Relaxed structures from a DFT study of these cases:
- MoCl5 adsorbed on a full inhibitor layer of benzotriazole (bound by benzotriazole + OH* → C6H4N3* + H2O; 3.6 per nm²) on amorphous Al2O3 with 7.2 OH per nm²
- the reaction [C6H4N3]* + MoCl5 → Cl* + [C6H4N3]MoCl4 at a full inhibitor layer of benzotriazole (bound by benzotriazole + OH* → C6H4N3* + H2O; 3.6 per nm²) on amorphous Al2O3 with 7.2 OH per nm²
- the reaction MoCl5 → MoCl4* + Cl* at a full inhibitor layer of benzotriazole (bound by benzotriazole + OH* → C6H4N3* + H2O; 3.6 per nm²) on amorphous Al2O3 with 7.2 OH per nm²
- the reaction O-H* + MoCl5 → O-MoCl4* + HCl at a full inhibitor layer of benzotriazole (bound by benzotriazole + OH* → C6H4N3* + H2O; 3.6 per nm²) on amorphous Al2O3 with 7.2 OH per nm²
- MoCl5 adsorbed on a full inhibitor layer of benzotriazole (bound by benzotriazole + OH* → C6H4N3* + H2O; 3.6 per nm²), less one molecule per cell, on amorphous Al2O3 with 7.2 OH per nm²
- the reaction MoCl5 → MoCl4* + Cl* at a full inhibitor layer of benzotriazole (bound by benzotriazole + OH* → C6H4N3* + H2O; 3.6 per nm²), less one molecule per cell, on amorphous Al2O3 with 7.2 OH per nm²
- the reaction O-H* + MoCl5 → O-MoCl4* + HCl at a full inhibitor layer of benzotriazole (bound by benzotriazole + OH* → C6H4N3* + H2O; 3.6 per nm²), less one molecule per cell, on amorphous Al2O3 with 7.2 OH per nm²
- the reaction [C6H4N3]* + MoCl5 → Cl* + [C6H4N3]MoCl4 at a full inhibitor layer of benzotriazole (bound by benzotriazole + OH* → C6H4N3* + H2O; 3.6 per nm²), less one molecule per cell, on amorphous Al2O3 with 7.2 OH per nm²

They can include metastable forms and reference structures, such as a clean host or a free molecule. Learned potentials proposed many of the starting structures, and made any amorphous part.

A slab (Al36C12ClH19N6O58), relaxed in r2SCAN+rVV10 with the first 52 atoms held:
132
Lattice="10.3634 0 0 -0.0736 10.699 0 0 0 30" pbc="T T F"
H 0.559 4.656 6
H 9.607 0.713 6.199
H 5.632 10.403 6.731
O 0.467 5.129 6.829
O 9.748 10.666 6.761
H 9.216 6.821 7.071
O 5.081 10.394 7.52
H 5.85 3.325 7.611
H 1.074 0.032 7.696
O 8.667 6.339 7.703
O 9.895 2.857 7.856
O 7.309 9.059 7.923
O 7.394 1.112 8.008
O 5.21 2.731 8.013
O 2.407 3.369 8.13
Al 9.449 4.684 8.081
Al 1.776 5.05 8.104
O 2.843 6.349 8.106
Al 8.641 10.293 8.097
O 1.708 0.529 8.281
Al 1.059 2.227 8.485
Al 5.694 1.061 8.626
O 7.882 4.029 8.639
O 9.609 8.793 8.656
Al 8.473 2.212 8.85
Al 5.698 9.097 8.78
Al 8.071 7.672 8.858
O 3.776 9.044 9.201
Al 3.864 3.176 9.336
O 0.419 4.942 9.326
O 9.387 0.712 9.424
Al 3.141 7.388 9.432
O 4.031 1.361 9.509
O 6.329 7.542 9.528
Al 2.936 10.63 9.5
O 5.972 10.427 9.972
Al 6.879 4.149 10.114
O 0.801 2.328 10.245
O 5.134 4.168 10.174
Al 10.305 8.272 10.16
O 1.593 7.613 10.329
O 9.011 7.104 10.36
O 7.605 2.534 10.503
O 2.728 4.054 10.619
Al 0.226 0.58 10.739
O 4.096 6.629 10.674
Al 0.954 4.024 10.781
O 1.936 10.629 10.955
O 7.274 5.504 11.122
Al 5.875 6.843 11.183
O 9.971 9.604 11.252
Al 4.009 4.947 11.604
Al 8.876 5.936 11.689
Al 5.93 10.149 11.669
O 10.068 4.588 11.943
Al 8.09 1.793 12.08
Al 1.961 7.29 12.09
O 9.82 1.321 12.226
O 6.355 8.412 12.151
O 7.13 0.424 12.488
O 2.448 5.653 12.541
O 5.234 5.956 12.613
O 4.426 10.51 12.591
O 0.255 7.508 12.74
Al 2.543 10.373 12.708
O 4.5 3.589 12.792
Al 10.029 9.209 12.915
O 2.747 8.508 13.09
O 2.315 1.43 13.245
O 7.628 3.085 13.181
O 8.637 5.981 13.501
O 0.875 10.222 13.577
Al 0.44 1.22 13.793
Al 3.507 2.534 13.756
Al 6.021 3.296 13.769
Al 9.723 4.398 13.783
Al 7.009 8.473 13.807
O 8.746 8.784 14.041
Al 5.105 0.12 14.264
O 0.194 2.92 14.294
Al 2.276 5.385 14.269
Al 5.157 6.103 14.315
O 5.039 1.873 14.474
O 0.586 5.541 14.541
Al 9.998 7.065 14.488
O 6.447 9.886 14.748
H 1.642 3.338 14.807
O 2.591 3.705 14.767
O 3.513 6.531 14.834
O 6.504 7.117 14.787
O 9.175 0.923 14.877
O 6.075 4.682 14.892
Al 2.836 8.295 14.967
O 3.554 10.036 14.992
Al 7.665 5.644 15.094
O 8.728 4.213 15.341
O 1.015 8.058 15.281
Al 8.014 10.406 15.506
Al 9.297 2.561 15.659
H 3.109 10.497 15.79
O 8.882 6.768 15.931
N 1.262 1.286 16.023
H 0.886 8.173 16.234
H 8.619 7.636 16.333
N 2.097 0.58 16.73
N 7.166 1.055 16.687
O 8.567 9.268 16.719
N 0.42 1.993 16.8
N 7.828 2.214 16.89
N 5.941 1.078 17.14
Cl 3.227 8.176 17.21
C 6.964 3.044 17.521
H 8.34 9.459 17.63
C 5.76 2.324 17.665
C 7.087 4.379 17.935
H 8.026 4.915 17.854
C 1.801 0.788 18.046
C 0.722 1.697 18.09
C 4.614 2.946 18.182
H 3.681 2.409 18.278
C 5.946 4.975 18.428
C 4.723 4.272 18.536
H 5.973 6.015 18.729
H 3.854 4.801 18.906
C 2.377 0.277 19.214
H 3.127 10.277 19.162
C 0.176 2.123 19.305
H 9.709 2.818 19.343
C 1.832 0.704 20.406
C 0.749 1.611 20.45
H 2.24 0.337 21.34
H 0.36 1.91 21.416
